Relaxed structures: LaPd2GaGe

Films of LaPd2GaGe with (100) faces were cut to different thicknesses. Each has the bulk's composition, and bare surfaces. Indices refer to the conventional cell of the ordered crystal (P4/nmm). The in-plane lattice was held at the bulk's, and all atoms relaxed.

LaPd2GaGe (P4/nmm), relaxed in PBEsol:
{"group": "P4/nmm", "origin": 2, "cell": {"a": 4.306, "c": 10.235}, "sites": [["Ga", "2b", 0.25, 0.75, 0.5], ["Ge", "2c", 0.25, 0.25, 0.1292], ["La", "2c", 0.25, 0.25, 0.7496], ["Pd", "2a", 0.25, 0.75, 0], ["Pd", "2c", 0.25, 0.25, 0.3694]]}

LaPd2GaGe (P4/nmm), relaxed in r2SCAN+rVV10:
{"group": "P4/nmm", "origin": 2, "cell": {"a": 4.327, "c": 10.277}, "sites": [["Ga", "2b", 0.25, 0.75, 0.5], ["Ge", "2c", 0.25, 0.25, 0.1293], ["La", "2c", 0.25, 0.25, 0.7502], ["Pd", "2a", 0.25, 0.75, 0], ["Pd", "2c", 0.25, 0.25, 0.3701]]}

The (100) surface of LaPd2GaGe (P4/nmm), 4.3 Å film, relaxed in r2SCAN:
10
Lattice="4.3463 0 0 0 10.3135 0 0 0 15.1527" pbc="T T F"
Ge 0 1.069 6.148
Pd 2.173 0.027 6.627
Pd 0 3.546 6.704
Ga 2.173 4.973 6.697
La 0 8.056 6.767
La 2.173 2.257 8.386
Pd 2.173 6.767 8.449
Ga 0 5.34 8.455
Pd 0 10.287 8.526
Ge 2.173 9.245 9.005

The (100) surface of LaPd2GaGe (P4/nmm), 4.3 Å film, relaxed in PBEsol:
10
Lattice="4.3055 0 0 0 10.2358 0 0 0 15.1527" pbc="T T F"
Ge 0 1.072 6.15
Pd 2.153 0.005 6.638
Pd 0 3.528 6.71
Ga 2.153 4.928 6.664
La 0 7.99 6.781
La 2.153 2.245 8.371
Pd 2.153 6.708 8.442
Ga 0 5.308 8.489
Pd 0 10.231 8.514
Ge 2.153 9.163 9.003

The (100) surface of LaPd2GaGe (P4/nmm), 4.3 Å film, relaxed in r2SCAN+rVV10:
10
Lattice="4.3276 0 0 0 10.2755 0 0 0 15.1527" pbc="T T F"
Ge 0 1.069 6.148
Pd 2.164 0.021 6.635
Pd 0 3.545 6.691
Ga 2.164 4.968 6.678
La 0 8.011 6.766
La 2.164 2.264 8.387
Ga 0 5.308 8.474
Pd 2.164 6.731 8.462
Pd 0 10.254 8.517
Ge 2.164 9.206 9.005

The (100) surface of LaPd2GaGe (P4/nmm), 6.5 Å film, relaxed in r2SCAN:
15
Lattice="4.3463 0 0 0 10.3135 0 0 0 17.3055" pbc="T T F"
Ge 0 1.261 6.461
Pd 0 3.787 6.541
Ga 2.173 5.15 6.521
La 0 7.761 6.62
Pd 2.173 0.1 6.697
La 2.173 2.541 8.653
Ga 0 5.16 8.653
Pd 2.173 6.532 8.653
Ge 2.173 8.956 8.653
Pd 0 10.29 8.653
Pd 2.173 0.1 10.608
La 0 7.761 10.685
Ge 0 1.261 10.844
Pd 0 3.787 10.765
Ga 2.173 5.15 10.784

The (100) surface of LaPd2GaGe (P4/nmm), 6.5 Å film, relaxed in PBEsol:
15
Lattice="4.3055 0 0 0 10.2358 0 0 0 17.3055" pbc="T T F"
Ge 0 1.266 6.471
Pd 0 3.757 6.545
Ga 2.153 5.105 6.515
La 0 7.705 6.649
Pd 2.153 0.1 6.706
La 2.153 2.519 8.653
Ga 0 5.115 8.653
Pd 2.153 6.476 8.653
Ge 2.153 8.885 8.653
Pd 0 10.211 8.653
Pd 2.153 0.1 10.6
La 0 7.705 10.656
Ge 0 1.266 10.834
Pd 0 3.757 10.76
Ga 2.153 5.105 10.791

The (100) surface of LaPd2GaGe (P4/nmm), 6.5 Å film, relaxed in r2SCAN+rVV10:
15
Lattice="4.3276 0 0 0 10.2755 0 0 0 17.3055" pbc="T T F"
Ge 0 1.25 6.449
Pd 0 3.77 6.548
Ga 2.164 5.131 6.522
La 0 7.748 6.608
Pd 2.164 0.092 6.697
La 2.164 2.531 8.653
Ga 0 5.145 8.653
Pd 2.164 6.506 8.653
Ge 2.164 8.92 8.653
Pd 0 10.258 8.653
Pd 2.164 0.092 10.609
La 0 7.748 10.698
Pd 0 3.77 10.758
Ga 2.164 5.131 10.784
Ge 0 1.25 10.856

The (100) surface of LaPd2GaGe (P4/nmm), 8.6 Å film, relaxed in r2SCAN:
20
Lattice="4.3463 0 0 0 10.3135 0 0 0 19.4582" pbc="T T F"
Ge 0 1.226 6.415
Ga 2.173 5.152 6.406
Pd 0 3.797 6.486
La 0 7.775 6.705
Pd 2.173 0.076 6.755
La 2.173 2.582 8.499
Pd 2.173 6.494 8.577
Pd 0 10.264 8.615
Ga 0 5.14 8.703
Ge 2.173 8.937 8.771
Ge 0 1.376 10.688
Pd 2.173 0.05 10.843
Ga 2.173 5.173 10.755
Pd 0 3.82 10.881
La 0 7.731 10.96
Pd 0 10.237 12.703
La 2.173 2.538 12.753
Pd 2.173 6.517 12.972
Ge 2.173 9.088 13.044
Ga 0 5.162 13.053

The (100) surface of LaPd2GaGe (P4/nmm), 8.6 Å film, relaxed in PBEsol:
20
Lattice="4.3055 0 0 0 10.2358 0 0 0 19.4582" pbc="T T F"
Ge 0 1.217 6.449
Ga 2.153 5.094 6.405
Pd 0 3.747 6.5
La 0 7.718 6.744
Pd 2.153 0.054 6.789
La 2.153 2.569 8.511
Pd 2.153 6.429 8.57
Pd 0 10.178 8.642
Ga 0 5.088 8.701
Ge 2.153 8.849 8.794
Ge 0 1.387 10.665
Pd 2.153 0.058 10.816
Ga 2.153 5.148 10.757
Pd 0 3.807 10.888
La 0 7.667 10.947
La 2.153 2.517 12.714
Pd 0 10.181 12.669
Pd 2.153 6.488 12.958
Ge 2.153 9.019 13.01
Ga 0 5.141 13.054

The (100) surface of LaPd2GaGe (P4/nmm), 8.6 Å film, relaxed in r2SCAN+rVV10:
20
Lattice="4.3276 0 0 0 10.2755 0 0 0 19.4582" pbc="T T F"
Ge 0 1.215 6.418
Ga 2.164 5.134 6.407
Pd 0 3.778 6.493
La 0 7.75 6.697
Pd 2.164 0.066 6.766
La 2.164 2.577 8.505
Pd 2.164 6.464 8.582
Pd 0 10.226 8.627
Ga 0 5.121 8.7
Ge 2.164 8.896 8.776
Ge 0 1.38 10.682
Pd 2.164 0.05 10.831
Ga 2.164 5.154 10.758
Pd 0 3.811 10.876
La 0 7.698 10.953
Pd 0 10.209 12.692
La 2.164 2.525 12.761
Pd 2.164 6.498 12.966
Ge 2.164 9.06 13.04
Ga 0 5.141 13.051
